Relaxed structures: F-43m ZnSe(110) on Cmc21 Sr2Nb2O7(010)

1 cell of ZnSe(110) on 1 of Sr2Nb2O7(010), with [1-10] along [100]; the film is strained by +1.2% and −0.8% in the plane and −0.3% along its normal. The learned potential PET-MAD placed the film on the substrate, for up to three pairs of terminations. DFT then relaxed up to 6 Å on each side of the interface, with the rest of the substrate held and the rest of the film rigid, and the same atoms of each slab alone.

The strained slab of F-43m ZnSe(110) alone (10 Se and 10 Zn atoms), relaxed in r2SCAN+rVV10:
20
Lattice="3.9609 0 0 0 5.7132 0 0 0 32" pbc="T T F"
Se 0.008 1.453 6.901
Zn 1.986 2.594 7.535
Zn 0.011 0.161 8.96
Se 1.99 4.433 9.059
Se 0.009 1.555 11.01
Zn 1.991 2.996 11.052
Zn 0.009 0.152 13.015
Se 1.989 4.432 13.015
Se 0.009 1.575 15.005
Zn 1.989 3.008 15.005
Zn 0.009 0.152 16.995
Se 1.989 4.432 16.995
Se 0.009 1.575 18.985
Zn 1.989 3.008 18.985
Zn 0.011 0.141 20.948
Se 1.99 4.414 20.991
Se 0.009 1.578 22.942
Zn 1.991 3.018 23.04
Zn 0.006 5.451 24.464
Se 1.988 4.309 25.099
